Relaxed structures from a DFT study of the CsCl-type NiAl(110) / 7 atomic planes of Ta-terminated rock-salt TaN(111) / CsCl-type NiAl(110) junction

They can include metastable forms and reference structures, such as a clean host or a free molecule. Learned potentials proposed many of the starting structures, and made any amorphous part.

The stack (Al80N33Ni80Ta44), relaxed in r2SCAN under constraints:
237
Lattice="8.1417 0 0 0.1958 11.368 0 0 0 42" pbc="T T F"
Ni 2.035 0 6.5
Ni 6.106 0 6.5
Al 0.024 1.421 6.5
Al 4.095 1.421 6.5
Ni 2.084 2.842 6.5
Ni 6.155 2.842 6.5
Al 0.073 4.263 6.5
Al 4.144 4.263 6.5
Ni 2.133 5.684 6.5
Ni 6.204 5.684 6.5
Al 0.122 7.105 6.5
Al 4.193 7.105 6.5
Ni 2.182 8.526 6.5
Ni 6.253 8.526 6.5
Al 0.171 9.947 6.5
Al 4.242 9.947 6.5
Ni 0 0 8.53
Ni 4.071 0 8.53
Al 2.06 1.421 8.53
Al 6.131 1.421 8.53
Ni 0.049 2.842 8.53
Ni 4.12 2.842 8.53
Al 2.109 4.263 8.53
Al 6.18 4.263 8.53
Ni 0.098 5.684 8.53
Ni 4.169 5.684 8.53
Al 2.158 7.105 8.53
Al 6.229 7.105 8.53
Ni 0.147 8.526 8.53
Ni 4.218 8.526 8.53
Al 2.207 9.947 8.53
Al 6.278 9.947 8.53
Al 4.106 1.379 10.539
Al 8.158 1.404 10.539
Ni 2.091 2.824 10.507
Al 4.157 4.259 10.524
Al 8.208 4.294 10.522
Ni 2.138 5.739 10.511
Ni 2.217 11.313 10.524
Ni 6.169 2.83 10.594
Ni 6.179 5.709 10.579
Al 4.197 7.134 10.567
Al 8.257 7.127 10.57
Ni 2.189 8.544 10.583
Ni 6.247 8.536 10.567
Al 4.249 9.945 10.594
Al 8.304 9.932 10.571
Ni 6.314 11.345 10.596
Al 2.127 4.323 12.444
Al 2.045 1.324 12.481
Ni 4.108 2.781 12.487
Ni 0.09 2.887 12.481
Ni 4.176 5.675 12.53
Al 6.204 4.259 12.613
Ni 0.1 5.722 12.571
Al 2.177 7.122 12.624
Al 6.247 7.099 12.646
Ni 0.152 8.542 12.631
Ni 8.317 11.347 12.593
Al 6.119 1.441 12.655
Ni 4.221 8.541 12.666
Al 2.202 9.936 12.677
Al 6.26 9.95 12.691
Ni 4.268 11.346 12.659
Ni 2.076 2.83 14.229
Al 8.162 1.612 14.482
Al 4.123 4.105 14.458
Al 0.25 4.328 14.569
Ni 2.302 5.601 14.593
Al 4.287 6.938 14.596
Al 0.214 7.129 14.646
Ni 1.878 0.041 14.713
Al 3.948 1.403 14.666
Al 4.301 9.95 14.731
Al 8.156 10.042 14.651
Ni 6.172 2.975 14.823
Ni 6.296 5.561 14.781
Ni 6.211 8.354 14.794
Ni 2.264 8.512 14.778
Ni 6.105 0.336 14.903
Ta 2.367 2.942 16.692
Ta 0.153 0.586 16.915
Ta 4.552 5.057 16.888
Ta 1.503 6.035 16.888
Ta 6.795 7.02 16.949
Ta 6.219 10.032 16.895
Ta 7.383 3.963 17.02
Ta 3.86 8.121 16.96
Ta 0.923 8.99 16.971
Ta 3.215 11.129 17.04
Ta 5.243 1.848 17.06
N 7.154 2.076 17.99
N 1.129 4.172 18.043
N 1.697 1.387 18.138
N 3.294 6.314 18.131
N 5.042 11.361 18.142
N 3.915 3.366 18.201
N 5.624 8.367 18.195
N 2.654 9.371 18.225
N 6.199 5.428 18.295
N 0.356 7.44 18.349
N 7.781 10.443 18.312
Ta 3.539 1.475 19.254
Ta 5.806 3.565 19.301
Ta 1.508 10.865 19.281
Ta 8.113 5.612 19.385
Ta 6.392 0.677 19.464
Ta 0.43 2.641 19.476
Ta 2.646 4.692 19.504
Ta 2.251 7.651 19.498
Ta 4.452 9.732 19.456
Ta 4.921 6.784 19.567
Ta 7.157 8.817 19.663
N 2.325 2.785 20.518
N 0.072 0.72 20.638
N 4.58 4.891 20.567
N 6.879 6.938 20.661
N 0.955 9.144 20.688
N 3.127 11.236 20.725
N 5.102 1.959 20.763
N 7.32 4.165 20.79
N 5.985 10.383 20.812
N 1.477 6.213 20.884
N 3.732 8.318 20.933
Ta 7.042 2.286 21.788
Ta 1.137 4.319 21.884
Ta 3.411 6.411 21.946
Ta 1.606 1.372 21.994
Ta 3.807 3.452 21.952
Ta 5.628 8.462 21.975
Ta 7.807 10.426 21.987
Ta 6.086 5.491 22.065
Ta 0.251 7.538 22.15
Ta 4.55 0.238 22.17
Ta 2.519 9.628 22.197
N 6.418 0.661 23.139
N 5.702 3.664 23.101
N 3.404 1.732 23.225
N 8 5.675 23.155
N 2.142 7.737 23.25
N 0.434 2.736 23.256
N 2.763 4.789 23.319
N 4.361 9.716 23.313
N 1.211 11.11 23.309
N 4.928 6.931 23.407
N 7.046 9.027 23.461
Ta 6.817 7.14 24.431
Ta 0.814 9.255 24.391
Ta 3.039 11.342 24.41
Ta 5.135 2.113 24.48
Ta 2.198 2.982 24.491
Ta 7.405 4.084 24.501
Ta 5.904 10.517 24.536
Ta 7.981 1.071 24.556
Ta 4.555 5.068 24.562
Ta 1.506 6.046 24.562
Ta 3.69 8.161 24.758
Ni 8.095 10.768 26.548
Ni 8.027 8.129 26.628
Al 1.756 1.153 26.72
Ni 3.794 2.591 26.673
Ni 7.989 2.75 26.657
Ni 7.904 5.543 26.67
Ni 4.18 11.063 26.738
Al 6.044 1.062 26.8
Al 5.844 3.975 26.804
Al 2.11 9.701 26.785
Al 1.772 4.166 26.855
Ni 3.756 5.504 26.858
Al 5.809 6.776 26.882
Al 1.935 6.999 26.993
Al 6.038 9.492 26.969
Ni 3.983 8.274 27.221
Al 3.855 1.168 28.774
Al 7.94 1.154 28.76
Ni 1.836 2.563 28.785
Ni 5.906 2.562 28.82
Al 3.881 3.982 28.827
Al 7.953 4.005 28.805
Al 7.996 6.845 28.838
Al 8.081 9.663 28.796
Ni 1.985 11.125 28.792
Ni 1.882 5.429 28.92
Ni 5.958 5.382 28.88
Ni 6.078 11.125 28.859
Al 3.93 6.781 29.006
Ni 5.968 8.216 28.97
Ni 1.949 8.323 28.963
Al 4.012 9.78 28.969
Al 1.808 1.16 30.857
Al 5.895 1.172 30.88
Ni 3.868 2.561 30.867
Ni 7.952 2.568 30.883
Al 1.86 3.97 30.884
Al 5.941 3.977 30.881
Ni 3.919 5.365 30.939
Ni 8.02 5.396 30.871
Al 1.901 6.845 30.927
Al 5.991 6.81 30.928
Ni 3.966 8.281 30.944
Ni 8.03 8.274 30.857
Al 1.951 9.725 30.912
Al 6.041 9.701 30.912
Ni 8.08 11.127 30.855
Ni 4.036 11.159 30.927
Al 3.85 1.157 32.921
Al 7.921 1.157 32.921
Ni 1.839 2.578 32.921
Ni 5.91 2.578 32.921
Al 3.899 3.999 32.921
Al 7.97 3.999 32.921
Ni 1.888 5.42 32.921
Ni 5.959 5.42 32.921
Al 3.948 6.841 32.921
Al 8.019 6.841 32.921
Ni 1.937 8.262 32.921
Ni 6.008 8.262 32.921
Al 3.997 9.683 32.921
Al 8.067 9.683 32.921
Ni 1.986 11.104 32.921
Ni 6.057 11.104 32.921
Al 1.814 1.157 34.951
Al 5.885 1.157 34.951
Ni 3.874 2.578 34.951
Ni 7.945 2.578 34.951
Al 1.863 3.999 34.951
Al 5.934 3.999 34.951
Ni 3.923 5.42 34.951
Ni 7.994 5.42 34.951
Al 1.912 6.841 34.951
Al 5.983 6.841 34.951
Ni 3.972 8.262 34.951
Ni 8.043 8.262 34.951
Al 1.961 9.683 34.951
Al 6.032 9.683 34.951
Ni 4.021 11.104 34.951
Ni 8.092 11.104 34.951

The stack (Al80N33Ni80Ta44), relaxed in r2SCAN under constraints:
237
Lattice="8.1417 0 0 0.1958 11.368 0 0 0 42" pbc="T T F"
Ni 2.035 0 6.5
Ni 6.106 0 6.5
Al 0.024 1.421 6.5
Al 4.095 1.421 6.5
Ni 2.084 2.842 6.5
Ni 6.155 2.842 6.5
Al 0.073 4.263 6.5
Al 4.144 4.263 6.5
Ni 2.133 5.684 6.5
Ni 6.204 5.684 6.5
Al 0.122 7.105 6.5
Al 4.193 7.105 6.5
Ni 2.182 8.526 6.5
Ni 6.253 8.526 6.5
Al 0.171 9.947 6.5
Al 4.242 9.947 6.5
Ni 0 0 8.53
Ni 4.071 0 8.53
Al 2.06 1.421 8.53
Al 6.131 1.421 8.53
Ni 0.049 2.842 8.53
Ni 4.12 2.842 8.53
Al 2.109 4.263 8.53
Al 6.18 4.263 8.53
Ni 0.098 5.684 8.53
Ni 4.169 5.684 8.53
Al 2.158 7.105 8.53
Al 6.229 7.105 8.53
Ni 0.147 8.526 8.53
Ni 4.218 8.526 8.53
Al 2.207 9.947 8.53
Al 6.278 9.947 8.53
Al 4.107 1.376 10.528
Al 8.162 1.412 10.545
Ni 2.098 2.828 10.51
Al 4.155 4.265 10.534
Al 8.208 4.282 10.528
Ni 2.14 5.737 10.523
Al 4.196 7.141 10.547
Ni 2.226 11.324 10.529
Ni 6.157 2.822 10.593
Ni 6.185 5.707 10.569
Al 8.258 7.121 10.573
Ni 2.17 8.541 10.588
Ni 6.257 8.538 10.572
Al 4.249 9.938 10.576
Al 8.31 9.941 10.587
Ni 6.327 11.347 10.599
Al 2.04 1.36 12.505
Ni 4.094 2.751 12.484
Ni 0.082 2.878 12.508
Al 2.123 4.343 12.46
Ni 4.178 5.748 12.519
Ni 8.121 0.028 12.614
Al 6.192 4.237 12.591
Ni 8.227 5.695 12.569
Al 2.17 7.128 12.647
Ni 4.216 8.53 12.628
Ni 4.279 11.324 12.603
Al 6.116 1.428 12.664
Al 6.258 7.098 12.651
Ni 0.157 8.526 12.652
Al 6.275 9.947 12.683
Al 2.197 9.955 12.665
Ni 2.076 2.878 14.283
Al 4.106 4.162 14.331
Al 3.912 1.364 14.627
Al 8.115 1.646 14.611
Al 0.213 4.32 14.575
Al 4.391 6.982 14.628
Al 8.224 10.041 14.647
Ni 1.821 0.111 14.68
Ni 2.332 5.682 14.713
Al 0.171 7.065 14.656
Al 4.246 9.884 14.673
Ni 6.049 0.162 14.844
Ni 5.979 2.826 14.83
Ni 6.244 5.414 14.77
Ni 2.187 8.549 14.782
Ni 6.341 8.486 14.79
Ta 2.128 2.402 16.711
Ta 4.398 4.782 16.863
Ta 1.273 5.757 16.948
Ta 6.539 6.813 16.898
Ta 5.916 9.866 16.932
Ta 2.931 10.782 16.927
Ta 7.988 0.375 16.974
Ta 7.209 3.647 16.991
Ta 3.523 7.824 16.996
Ta 0.674 8.741 16.961
Ta 5.015 1.544 17.102
N 0.999 3.86 17.925
N 6.91 1.839 18.115
N 3.657 3.123 18.094
N 3.094 5.957 18.104
N 5.347 8.11 18.142
N 1.51 0.891 18.242
N 4.645 11.122 18.198
N 5.97 5.155 18.253
N 8.208 7.177 18.325
N 2.336 9.257 18.333
N 7.598 10.078 18.256
Ta 5.532 3.247 19.244
Ta 3.317 1.284 19.282
Ta 7.847 5.307 19.319
Ta 6.233 0.2 19.421
Ta 0.308 2.48 19.434
Ta 1.989 7.405 19.396
Ta 2.43 4.39 19.46
Ta 4.696 6.491 19.527
Ta 4.222 9.435 19.478
Ta 6.909 8.528 19.622
Ta 1.02 10.616 19.633
N 4.341 4.562 20.498
N 6.629 6.635 20.583
N 4.938 1.638 20.72
N 2.075 2.484 20.652
N 7.116 3.703 20.749
N 0.741 8.735 20.677
N 2.96 10.914 20.684
N 7.797 0.794 20.779
N 1.217 5.933 20.786
N 3.481 8.002 20.901
N 5.754 10.088 20.873
Ta 0.919 4.052 21.792
Ta 5.827 5.215 21.95
Ta 3.153 6.081 21.875
Ta 1.468 0.823 21.97
Ta 3.61 3.154 21.976
Ta 5.413 8.178 21.955
Ta 7.641 10.247 21.958
Ta 8.106 7.246 22.084
Ta 4.342 0.017 22.191
Ta 6.577 1.992 22.15
Ta 2.269 9.314 22.157
N 0.296 2.426 23.132
N 7.727 5.413 23.097
N 5.414 3.486 23.204
N 1.877 7.442 23.152
N 6.175 0.111 23.315
N 3.036 1.504 23.281
N 2.457 4.505 23.259
N 4.775 6.551 23.32
N 4.167 9.502 23.251
N 6.937 8.707 23.396
N 0.923 10.793 23.457
Ta 4.862 1.73 24.404
Ta 0.675 8.913 24.417
Ta 2.831 11.02 24.381
Ta 7.724 0.916 24.524
Ta 1.866 2.827 24.546
Ta 7.147 3.867 24.468
Ta 4.223 4.741 24.495
Ta 1.281 5.849 24.5
Ta 6.569 6.83 24.547
Ta 3.516 7.81 24.557
Ta 5.708 9.929 24.765
Ni 1.765 1.168 26.539
Ni 1.848 4.5 26.646
Ni 1.901 9.896 26.611
Ni 5.994 1.454 26.734
Al 3.769 2.912 26.715
Ni 5.808 4.35 26.667
Ni 1.766 7.31 26.662
Al 3.921 0.095 26.781
Al 8.05 2.821 26.794
Al 7.852 5.736 26.797
Ni 5.757 7.257 26.841
Al 3.768 5.924 26.852
Al 7.808 8.536 26.873
Al 3.941 8.757 26.993
Al 8.043 11.246 26.956
Ni 5.984 10.035 27.228
Al 1.749 0.055 28.786
Ni 3.795 1.519 28.788
Ni 7.89 1.514 28.849
Al 1.804 2.915 28.754
Al 5.863 2.928 28.771
Ni 3.843 4.323 28.782
Ni 7.911 4.323 28.811
Al 5.888 5.743 28.82
Al 1.816 5.764 28.799
Al 1.86 8.607 28.831
Ni 7.966 7.144 28.873
Ni 3.887 7.186 28.915
Al 5.823 0.176 28.967
Al 5.936 8.537 29.003
Ni 7.973 9.978 28.964
Ni 3.957 10.085 28.961
Ni 1.75 1.519 30.848
Ni 1.897 10.036 30.85
Al 3.763 0.119 30.908
Al 7.853 0.094 30.907
Ni 5.847 1.553 30.925
Al 3.816 2.921 30.852
Al 7.903 2.932 30.873
Ni 1.816 4.329 30.879
Ni 5.877 4.322 30.864
Al 3.868 5.731 30.88
Al 7.949 5.739 30.875
Ni 5.927 7.125 30.935
Ni 1.886 7.157 30.867
Al 3.908 8.606 30.922
Al 7.999 8.572 30.923
Ni 5.974 10.042 30.939
Al 1.74 0.077 32.917
Al 5.811 0.077 32.917
Ni 3.8 1.498 32.917
Ni 7.871 1.498 32.917
Al 1.789 2.919 32.917
Al 5.86 2.919 32.917
Ni 3.849 4.34 32.917
Ni 7.92 4.34 32.917
Al 1.838 5.761 32.917
Al 5.909 5.761 32.917
Ni 3.898 7.182 32.917
Ni 7.969 7.182 32.917
Al 1.887 8.603 32.917
Al 5.958 8.603 32.917
Ni 3.947 10.024 32.917
Ni 8.018 10.024 32.917
Al 3.776 0.077 34.947
Al 7.846 0.077 34.947
Ni 1.765 1.498 34.947
Ni 5.836 1.498 34.947
Al 3.825 2.919 34.947
Al 7.895 2.919 34.947
Ni 1.814 4.34 34.947
Ni 5.885 4.34 34.947
Al 3.874 5.761 34.947
Al 7.944 5.761 34.947
Ni 1.863 7.182 34.947
Ni 5.933 7.182 34.947
Al 3.922 8.603 34.947
Al 7.993 8.603 34.947
Ni 1.912 10.024 34.947
Ni 5.982 10.024 34.947

The stack (Al80N33Ni80Ta44), relaxed in r2SCAN under constraints:
237
Lattice="8.1417 0 0 0.1958 11.368 0 0 0 42" pbc="T T F"
Ni 2.035 0 6.5
Ni 6.106 0 6.5
Al 0.024 1.421 6.5
Al 4.095 1.421 6.5
Ni 2.084 2.842 6.5
Ni 6.155 2.842 6.5
Al 0.073 4.263 6.5
Al 4.144 4.263 6.5
Ni 2.133 5.684 6.5
Ni 6.204 5.684 6.5
Al 0.122 7.105 6.5
Al 4.193 7.105 6.5
Ni 2.182 8.526 6.5
Ni 6.253 8.526 6.5
Al 0.171 9.947 6.5
Al 4.242 9.947 6.5
Ni 0 0 8.53
Ni 4.071 0 8.53
Al 2.06 1.421 8.53
Al 6.131 1.421 8.53
Ni 0.049 2.842 8.53
Ni 4.12 2.842 8.53
Al 2.109 4.263 8.53
Al 6.18 4.263 8.53
Ni 0.098 5.684 8.53
Ni 4.169 5.684 8.53
Al 2.158 7.105 8.53
Al 6.229 7.105 8.53
Ni 0.147 8.526 8.53
Ni 4.218 8.526 8.53
Al 2.207 9.947 8.53
Al 6.278 9.947 8.53
Ni 2.031 0.019 10.509
Al 4.106 1.438 10.542
Al 8.157 1.462 10.538
Ni 2.101 2.896 10.524
Ni 2.179 8.468 10.51
Al 4.252 9.916 10.524
Al 8.303 9.949 10.524
Ni 6.096 0.011 10.595
Ni 6.144 2.864 10.598
Al 4.155 4.274 10.58
Al 8.21 4.265 10.591
Ni 2.129 5.665 10.586
Ni 6.21 5.672 10.567
Al 4.201 7.082 10.572
Al 8.262 7.075 10.565
Ni 6.28 8.501 10.579
Al 2.193 9.877 12.438
Ni 0.014 0.06 12.487
Al 2.077 1.517 12.481
Ni 8.288 8.528 12.532
Ni 4.231 11.323 12.486
Ni 4.147 2.849 12.612
Ni 4.166 5.668 12.642
Al 2.144 7.08 12.63
Al 6.213 7.113 12.645
Ni 4.218 8.488 12.573
Al 6.26 9.949 12.612
Al 6.143 1.398 12.656
Ni 8.188 2.866 12.651
Al 2.117 4.27 12.678
Al 6.195 4.261 12.694
Ni 0.098 5.671 12.658
Ni 2.047 0.001 14.21
Al 4.102 1.2 14.525
Al 0.211 10.103 14.457
Al 8.173 7.273 14.598
Ni 2.023 8.596 14.594
Al 4.071 9.873 14.576
Al 0.185 1.448 14.656
Ni 2.257 2.79 14.703
Al 4.298 4.17 14.66
Al 8.151 4.277 14.716
Al 4.109 7.087 14.658
Ni 2.071 5.668 14.804
Ni 6.242 5.875 14.794
Ni 6.176 8.664 14.784
Ni 6.314 11.244 14.814
Ni 6.16 2.518 14.883
Ta 1.988 11.331 16.68
Ta 3.987 2.275 16.93
Ta 6.239 4.214 16.869
Ta 2.851 8.233 16.895
Ta 7.934 9.187 16.898
Ta 7.024 1.007 17.032
Ta 1.131 3.158 17.01
Ta 3.435 5.262 16.993
Ta 0.472 6.132 16.976
Ta 5.71 7.237 16.961
Ta 5.098 10.299 17.01
N 7.421 2.84 18.034
N 5.167 0.84 18.063
N 1.038 7.936 18.137
N 3.208 10.086 18.056
N 2.406 1.523 18.167
N 6.915 5.826 18.242
N 0.409 10.907 18.191
N 4.729 3.797 18.332
N 1.721 4.927 18.256
N 4.004 6.853 18.332
N 6.257 8.849 18.303
Ta 0.567 1.413 19.313
Ta 2.837 3.388 19.269
Ta 6.663 10.701 19.328
Ta 8.125 4.323 19.423
Ta 4.347 8.675 19.424
Ta 3.699 0.254 19.493
Ta 5.962 2.281 19.519
Ta 2.15 6.69 19.497
Ta 1.681 9.571 19.511
Ta 5.306 5.529 19.625
Ta 7.555 7.486 19.604
N 1.798 0.067 20.521
N 4.083 2.185 20.633
N 7.891 9.366 20.619
N 6.418 4.067 20.727
N 3.419 5.12 20.692
N 5.617 7.389 20.684
N 7.217 0.744 20.77
N 1.272 3.017 20.761
N 0.608 5.95 20.82
N 5.135 10.138 20.832
N 2.896 8.066 20.933
Ta 5.28 0.65 21.848
Ta 7.526 2.603 21.829
Ta 6.87 5.854 21.934
Ta 3.204 9.931 21.941
Ta 2.54 1.446 21.957
Ta 4.709 3.811 22.028
Ta 0.994 7.881 21.96
Ta 0.54 10.827 22.028
Ta 4.123 6.722 22.143
Ta 6.366 8.803 22.125
Ta 1.854 4.747 22.185
N 0.687 1.281 23.121
N 8.105 4.336 23.122
N 5.917 2.309 23.212
N 2.971 3.208 23.198
N 6.772 10.654 23.15
N 3.654 0.198 23.314
N 2.283 6.613 23.286
N 4.479 8.596 23.262
N 5.414 5.293 23.419
N 7.666 7.296 23.39
N 1.679 9.417 23.399
Ta 3.561 4.976 24.443
Ta 5.808 7.127 24.42
Ta 7.93 9.204 24.443
Ta 7.122 0.898 24.492
Ta 4.219 2.002 24.477
Ta 1.257 2.872 24.461
Ta 0.704 5.86 24.524
Ta 6.595 3.92 24.585
Ta 5.095 10.316 24.555
Ta 2.037 11.27 24.558
Ta 2.901 8.171 24.772
Ni 2.62 2.466 26.65
Ni 6.672 5.615 26.571
Ni 6.715 8.258 26.638
Ni 6.591 2.259 26.66
Al 4.682 3.856 26.736
Ni 2.434 5.345 26.749
Ni 6.852 10.837 26.669
Al 0.582 1.046 26.795
Al 0.392 3.963 26.794
Al 4.506 6.686 26.797
Al 4.658 0.86 26.856
Al 0.587 6.933 26.93
Al 0.816 9.629 26.878
Ni 2.864 10.904 26.857
Al 4.675 9.398 26.996
Ni 2.643 8.131 27.241
Al 6.616 1.02 28.808
Al 2.544 1.053 28.823
Ni 0.522 2.465 28.811
Ni 4.59 2.463 28.795
Al 2.571 3.864 28.775
Al 6.635 3.873 28.759
Ni 0.541 5.285 28.841
Ni 4.642 5.267 28.802
Al 6.686 6.736 28.798
Al 6.765 9.553 28.841
Ni 0.665 11.014 28.881
Ni 4.738 10.974 28.921
Al 2.61 6.617 28.972
Ni 4.674 8.074 28.966
Ni 0.653 8.179 28.967
Al 2.691 9.624 29.014
Al 0.482 1.053 30.881
Al 4.563 1.059 30.887
Ni 2.555 2.47 30.867
Ni 6.615 2.462 30.886
Al 0.529 3.86 30.872
Al 4.616 3.869 30.861
Ni 2.583 5.238 30.928
Ni 6.682 5.27 30.855
Al 0.578 6.696 30.911
Al 4.669 6.672 30.915
Ni 2.654 8.115 30.944
Ni 6.73 8.123 30.857
Al 0.628 9.586 30.929
Al 4.718 9.553 30.929
Ni 2.701 11.034 30.942
Ni 6.741 11.001 30.874
Al 2.522 1.03 32.922
Al 6.593 1.03 32.922
Ni 0.511 2.451 32.922
Ni 4.582 2.451 32.922
Al 2.571 3.872 32.922
Al 6.642 3.872 32.922
Ni 0.56 5.293 32.922
Ni 4.631 5.293 32.922
Al 2.62 6.714 32.922
Al 6.691 6.714 32.922
Ni 0.609 8.135 32.922
Ni 4.68 8.135 32.922
Al 2.669 9.556 32.922
Al 6.74 9.556 32.922
Ni 0.658 10.977 32.922
Ni 4.729 10.977 32.922
Al 0.486 1.03 34.952
Al 4.557 1.03 34.952
Ni 2.546 2.451 34.952
Ni 6.617 2.451 34.952
Al 0.535 3.872 34.952
Al 4.606 3.872 34.952
Ni 2.595 5.293 34.952
Ni 6.666 5.293 34.952
Al 0.584 6.714 34.952
Al 4.655 6.714 34.952
Ni 2.644 8.135 34.952
Ni 6.715 8.135 34.952
Al 0.633 9.556 34.952
Al 4.704 9.556 34.952
Ni 2.693 10.977 34.952
Ni 6.764 10.977 34.952
